Relaxed structures: P-3m1 HfTe2(0001) on P4/nmm InBi(001)

5 cells of HfTe2(0001) on 3 of InBi(001), with [1-100] along [110]; the film is strained by +4.2% and +0.2% in the plane and −1.8% along its normal. The learned potential PET-MAD placed the film on the substrate, for up to three pairs of terminations. DFT then relaxed up to 6 Å on each side of the interface, with the rest of the substrate held and the rest of the film rigid, and the same atoms of each slab alone.

The interface (18 Bi, 10 Hf, 18 In and 20 Te atoms), relaxed in r2SCAN+rVV10:
66
Lattice="4.8673 4.8673 0 -9.7347 4.8673 0 0 0 40.32" pbc="T T F"
Bi -4.854 2.441 6.643
Bi 0.013 2.441 6.643
Bi -4.854 7.308 6.643
In 0.002 0.005 8.433
In -2.421 2.437 8.43
In -4.865 4.872 8.433
In 0.003 4.872 8.433
In -7.288 7.305 8.43
In -2.421 7.305 8.43
Bi -7.302 4.871 10.315
Bi -2.435 4.871 10.315
Bi 2.433 4.871 10.315
Bi -4.867 2.434 11.639
Bi 0 2.434 11.639
Bi -4.867 7.301 11.639
In 0 0 13.536
In -2.434 2.434 13.536
In 2.434 2.434 13.536
In -4.867 4.867 13.536
In 0 4.867 13.536
In -2.434 7.301 13.536
Bi -7.301 4.867 15.434
Bi -2.434 4.867 15.434
Bi 2.434 4.867 15.434
Bi -4.855 2.444 16.728
Bi 0.01 2.45 16.729
Bi -4.892 7.283 16.738
In -2.425 2.453 18.64
In 0.01 4.882 18.625
In 4.85 4.867 18.595
In -2.441 7.294 18.612
In 2.422 2.428 18.679
In -4.886 4.86 18.658
Bi -7.347 4.833 20.454
Bi -2.421 4.883 20.45
Bi 2.441 4.893 20.452
Te -0.261 0.185 23.567
Te -3.198 3.1 23.567
Te 0.691 4.077 23.567
Te -6.1 6.042 23.592
Te -2.223 7.015 23.568
Hf -0.948 2.433 25.278
Hf 2.955 3.427 25.292
Hf -7.743 4.401 25.311
Hf -3.849 5.365 25.294
Hf 0.027 6.327 25.278
Te 1.309 1.788 26.991
Te -5.491 3.72 26.991
Te -1.604 4.692 26.99
Te 2.282 5.674 26.99
Te -4.523 7.624 26.993
Te -3.256 3.053 30.257
Te 0.638 4.027 30.257
Te 4.531 5 30.257
Te -6.177 5.973 30.257
Te -2.283 6.947 30.257
Hf -1.002 2.381 31.962
Hf 2.892 3.355 31.962
Hf -7.816 4.328 31.962
Hf -3.922 5.302 31.962
Hf -0.029 6.275 31.962
Te 1.251 1.722 33.673
Te -5.563 3.669 33.673
Te -1.669 4.642 33.673
Te 2.225 5.616 33.673
Te -4.59 7.563 33.673

The strained slab of P-3m1 HfTe2(0001) alone (10 Hf and 20 Te atoms), relaxed in r2SCAN+rVV10:
30
Lattice="4.8673 4.8673 0 -9.7347 4.8673 0 0 0 24" pbc="T T F"
Te -0.279 0.193 6.938
Te -3.2 3.113 6.938
Te 0.693 4.087 6.939
Te -6.12 6.035 6.938
Te -2.227 7.008 6.938
Hf 0.027 6.332 8.649
Hf -0.944 2.439 8.65
Hf 2.953 3.415 8.652
Hf -7.756 4.391 8.653
Hf -3.863 5.36 8.65
Te 1.309 1.783 10.356
Te -5.505 3.729 10.356
Te -1.611 4.702 10.356
Te 2.282 5.676 10.355
Te -4.53 7.622 10.356
Te -3.256 3.055 13.645
Te 0.638 4.029 13.645
Te 4.531 5.002 13.645
Te -6.177 5.976 13.645
Te -2.283 6.949 13.645
Hf -1.002 2.384 15.351
Hf 2.892 3.357 15.351
Hf -7.816 4.33 15.351
Hf -3.922 5.304 15.351
Hf -0.029 6.277 15.351
Te 1.251 1.724 17.062
Te -5.563 3.671 17.062
Te -1.669 4.644 17.062
Te 2.225 5.618 17.062
Te -4.59 7.565 17.062
